Relaxed structures: CoAl(110) on Ta2C(01−11) (anti-CdI2 structure)

The metal film is strained to fit the substrate, and the learned potential PET-MAD placed it. DFT then relaxed the substrate's upper half and the film's two nearest planes, with the rest of the film rigid.

The substrate's slab alone (20 C and 40 Ta atoms), relaxed in r2SCAN+rVV10:
60
Lattice="-7.757 5.6171 0 -7.757 -5.6171 0 0 0 26.6466" pbc="T T F"
C -10.86 -3.072 5.5
C -7.757 -3.072 5.5
C -4.654 -3.072 5.5
C -9.308 2.545 5.5
C -6.205 2.545 5.5
Ta -13.962 1.054 5.564
Ta -10.86 1.054 5.564
Ta -7.757 1.054 5.564
Ta -4.654 1.054 5.564
Ta -1.551 1.054 5.564
Ta -12.411 -1.593 5.847
Ta -9.308 -1.593 5.847
Ta -6.206 -1.593 5.847
Ta -3.103 -1.593 5.847
Ta -7.757 4.025 5.847
Ta -10.86 -3.292 7.819
Ta -7.757 -3.292 7.819
Ta -4.654 -3.292 7.819
Ta -9.309 2.325 7.819
Ta -6.206 2.325 7.819
C -12.411 -1.761 7.987
C -9.309 -1.761 7.987
C -6.206 -1.761 7.987
C -3.103 -1.761 7.987
C -7.757 3.856 7.987
Ta -13.963 -0.232 8.175
Ta -10.86 -0.232 8.175
Ta -7.757 -0.232 8.175
Ta -4.654 -0.232 8.175
Ta -1.551 -0.232 8.175
Ta -12.411 -2.004 10.16
Ta -9.309 -2.004 10.16
Ta -6.206 -2.004 10.16
Ta -3.103 -2.004 10.16
Ta -7.757 3.613 10.16
C -13.963 -0.475 10.347
C -10.86 -0.475 10.347
C -7.757 -0.475 10.347
C -4.654 -0.475 10.347
C -1.551 -0.475 10.347
Ta -7.757 -4.561 10.515
Ta -12.411 1.056 10.515
Ta -9.308 1.056 10.515
Ta -6.205 1.056 10.515
Ta -3.102 1.056 10.515
Ta -13.962 -0.644 12.488
Ta -10.86 -0.644 12.488
Ta -7.757 -0.644 12.488
Ta -4.654 -0.644 12.488
Ta -1.551 -0.644 12.488
C -7.757 -4.781 12.835
Ta -9.309 -3.29 12.77
Ta -6.206 -3.29 12.77
C -12.411 0.836 12.835
C -9.308 0.836 12.835
C -6.206 0.836 12.835
C -3.103 0.836 12.835
Ta -10.86 2.327 12.77
Ta -7.757 2.327 12.77
Ta -4.654 2.328 12.77

The strained film alone (32 Al and 32 Co atoms), relaxed in r2SCAN+rVV10:
64
Lattice="-7.757 5.6171 0 -7.757 -5.6171 0 0 0 26.6466" pbc="T T F"
Al -8.962 -2.503 14.936
Al -5.084 -2.503 14.936
Al -12.841 0.305 14.936
Al -8.962 0.305 14.936
Al -5.084 0.305 14.936
Al -1.205 0.305 14.936
Al -8.962 3.114 14.936
Al -5.084 3.114 14.936
Co -7.023 -3.91 15.117
Co -10.902 -1.102 15.117
Co -7.023 -1.102 15.117
Co -3.145 -1.102 15.117
Co -10.902 1.707 15.117
Co -7.023 1.707 15.117
Co -3.145 1.707 15.117
Co -7.023 4.516 15.117
Al -10.901 -2.505 17.023
Al -7.023 -2.505 17.023
Al -14.78 0.304 17.023
Al -10.901 0.304 17.023
Al -7.023 0.304 17.023
Al -3.144 0.304 17.023
Al -10.901 3.112 17.023
Al -7.023 3.112 17.023
Co -8.962 -3.91 17.065
Co -12.84 -1.101 17.065
Co -8.962 -1.101 17.065
Co -5.083 -1.101 17.065
Co -12.84 1.707 17.065
Co -8.962 1.707 17.065
Co -5.083 1.707 17.065
Co -8.962 4.516 17.065
Co -7.023 -3.91 19.03
Al -8.962 -2.505 19.03
Al -5.083 -2.505 19.03
Co -10.901 -1.101 19.03
Co -7.023 -1.101 19.03
Co -3.144 -1.101 19.03
Al -12.84 0.303 19.03
Al -8.962 0.303 19.03
Al -5.083 0.303 19.03
Al -1.205 0.303 19.03
Co -10.901 1.708 19.03
Co -7.023 1.708 19.03
Co -3.144 1.708 19.03
Al -8.962 3.112 19.03
Al -5.083 3.112 19.03
Co -7.023 4.516 19.03
Co -8.962 -3.91 21.022
Al -10.901 -2.505 21.022
Al -7.023 -2.505 21.022
Co -12.84 -1.101 21.022
Co -8.962 -1.101 21.022
Co -5.083 -1.101 21.022
Al -14.78 0.303 21.022
Al -10.901 0.303 21.022
Al -7.023 0.303 21.022
Al -3.144 0.303 21.022
Co -12.84 1.708 21.022
Co -8.962 1.708 21.022
Co -5.083 1.708 21.022
Al -10.901 3.112 21.022
Al -7.022 3.112 21.022
Co -8.962 4.516 21.022
